Relaxed structures: Ga2Te5

In Ga2Te5, a fraction x of the Ga atoms was replaced by In. Every composition used one cell of 14 atoms with 4 of these sites, and the atoms and the lattice relaxed.

InGa3Te10 (Cm), relaxed in HSE06+D3 (VASP):
{"group": "Cm", "cell": {"a": 16.369, "b": 4.185, "c": 13.71, "beta": 91.16}, "sites": [["Ga", "2a", 0.1133, 0.5, 0.8478], ["Ga", "2a", 0.3864, 0, 0.3498], ["Ga", "2a", 0.4995, 0.5, 0.5034], ["In", "2a", 0.4998, 0.5, 0.0081], ["Te", "2a", 0.0177, 0, 0.8005], ["Te", "2a", 0.1112, 0.5, 0.0444], ["Te", "2a", 0.1472, 0, 0.5702], ["Te", "2a", 0.1931, 0.5, 0.4241], ["Te", "2a", 0.2395, 0, 0.2794], ["Te", "2a", 0.2584, 0.5, 0.7773], ["Te", "2a", 0.3036, 0, 0.9234], ["Te", "2a", 0.3448, 0.5, 0.0757], ["Te", "2a", 0.4034, 0, 0.5451], ["Te", "2a", 0.4821, 0.5, 0.308]]}

InGa3Te10 (Cm), relaxed in rev-vdW-DF2 (VASP):
{"group": "Cm", "cell": {"a": 16.148, "b": 4.237, "c": 13.465, "beta": 91.09}, "sites": [["Ga", "2a", 0.1132, 0.5, 0.8449], ["Ga", "2a", 0.3871, 0, 0.3473], ["Ga", "2a", 0.4989, 0.5, 0.5075], ["In", "2a", 0.4995, 0.5, 0.0117], ["Te", "2a", 0.0145, 0, 0.7975], ["Te", "2a", 0.114, 0.5, 0.0477], ["Te", "2a", 0.1507, 0, 0.5772], ["Te", "2a", 0.1933, 0.5, 0.4234], ["Te", "2a", 0.2369, 0, 0.2714], ["Te", "2a", 0.2619, 0.5, 0.7691], ["Te", "2a", 0.304, 0, 0.9224], ["Te", "2a", 0.3403, 0.5, 0.0824], ["Te", "2a", 0.3997, 0, 0.549], ["Te", "2a", 0.486, 0.5, 0.3057]]}

InGaTe5 (Cmc21), relaxed in HSE06+D3 (VASP):
{"group": "Cmc2_1", "cell": {"a": 4.22, "b": 16.568, "c": 13.643}, "sites": [["Ga", "4a", 0, 0.001, 0.996], ["In", "4a", 0, 0.3832, 0.6555], ["Te", "4a", 0, 0.0086, 0.1932], ["Te", "4a", 0, 0.1446, 0.4289], ["Te", "4a", 0, 0.2289, 0.725], ["Te", "4a", 0, 0.3119, 0.0758], ["Te", "4a", 0, 0.4063, 0.4471]]}

InGaTe5 (Cmc21), relaxed in rev-vdW-DF2 (VASP):
{"group": "Cmc2_1", "cell": {"a": 4.272, "b": 16.313, "c": 13.389}, "sites": [["Ga", "4a", 0, 0, 0.4919], ["In", "4a", 0, 0.3834, 0.6571], ["Te", "4a", 0, 0.0049, 0.1955], ["Te", "4a", 0, 0.1502, 0.4229], ["Te", "4a", 0, 0.226, 0.7347], ["Te", "4a", 0, 0.3109, 0.0777], ["Te", "4a", 0, 0.4044, 0.4418]]}

InGaTe5 (Cmc21), relaxed in r2SCAN+D3(BJ) (VASP):
{"group": "Cmc2_1", "cell": {"a": 4.236, "b": 16.465, "c": 13.512}, "sites": [["Ga", "4a", 0, 0.0009, 0.9941], ["In", "4a", 0, 0.3836, 0.656], ["Te", "4a", 0, 0.0071, 0.1936], ["Te", "4a", 0, 0.1457, 0.4264], ["Te", "4a", 0, 0.2289, 0.7298], ["Te", "4a", 0, 0.311, 0.0768], ["Te", "4a", 0, 0.4059, 0.4447]]}

In3GaTe10 (Cm), relaxed in HSE06+D3 (VASP):
{"group": "Cm", "cell": {"a": 16.666, "b": 4.263, "c": 13.737, "beta": 90.81}, "sites": [["Ga", "2a", 0.4986, 0.5, 0.9966], ["In", "2a", 0.0015, 0, 0.491], ["In", "2a", 0.1166, 0.5, 0.1543], ["In", "2a", 0.3838, 0, 0.6561], ["Te", "2a", 0.0105, 0, 0.1927], ["Te", "2a", 0.0895, 0.5, 0.948], ["Te", "2a", 0.156, 0, 0.4266], ["Te", "2a", 0.1929, 0.5, 0.5766], ["Te", "2a", 0.2304, 0, 0.7246], ["Te", "2a", 0.2711, 0.5, 0.2226], ["Te", "2a", 0.3109, 0, 0.0758], ["Te", "2a", 0.3528, 0.5, 0.9312], ["Te", "2a", 0.3958, 0, 0.4473], ["Te", "2a", 0.4895, 0.5, 0.6996]]}

In3GaTe10 (Cm), relaxed in rev-vdW-DF2 (VASP):
{"group": "Cm", "cell": {"a": 16.421, "b": 4.311, "c": 13.471, "beta": 90.6}, "sites": [["Ga", "2a", 0.4982, 0.5, 0.9922], ["In", "2a", 0.0031, 0, 0.4865], ["In", "2a", 0.1156, 0.5, 0.1567], ["In", "2a", 0.3836, 0, 0.6582], ["Te", "2a", 0.0058, 0, 0.195], ["Te", "2a", 0.0925, 0.5, 0.943], ["Te", "2a", 0.1626, 0, 0.4206], ["Te", "2a", 0.1933, 0.5, 0.5787], ["Te", "2a", 0.2269, 0, 0.7345], ["Te", "2a", 0.2734, 0.5, 0.2315], ["Te", "2a", 0.31, 0, 0.077], ["Te", "2a", 0.3482, 0.5, 0.9244], ["Te", "2a", 0.3938, 0, 0.4424], ["Te", "2a", 0.4929, 0.5, 0.702]]}

In2Te5 (Cmc21), relaxed in HSE06+D3 (VASP):
{"group": "Cmc2_1", "cell": {"a": 4.307, "b": 16.756, "c": 13.812}, "sites": [["In", "4a", 0, 0.0036, 0.4912], ["In", "4a", 0, 0.3839, 0.655], ["Te", "4a", 0, 0.0126, 0.1987], ["Te", "4a", 0, 0.1586, 0.4291], ["Te", "4a", 0, 0.2304, 0.7227], ["Te", "4a", 0, 0.3061, 0.0769], ["Te", "4a", 0, 0.3999, 0.4477]]}
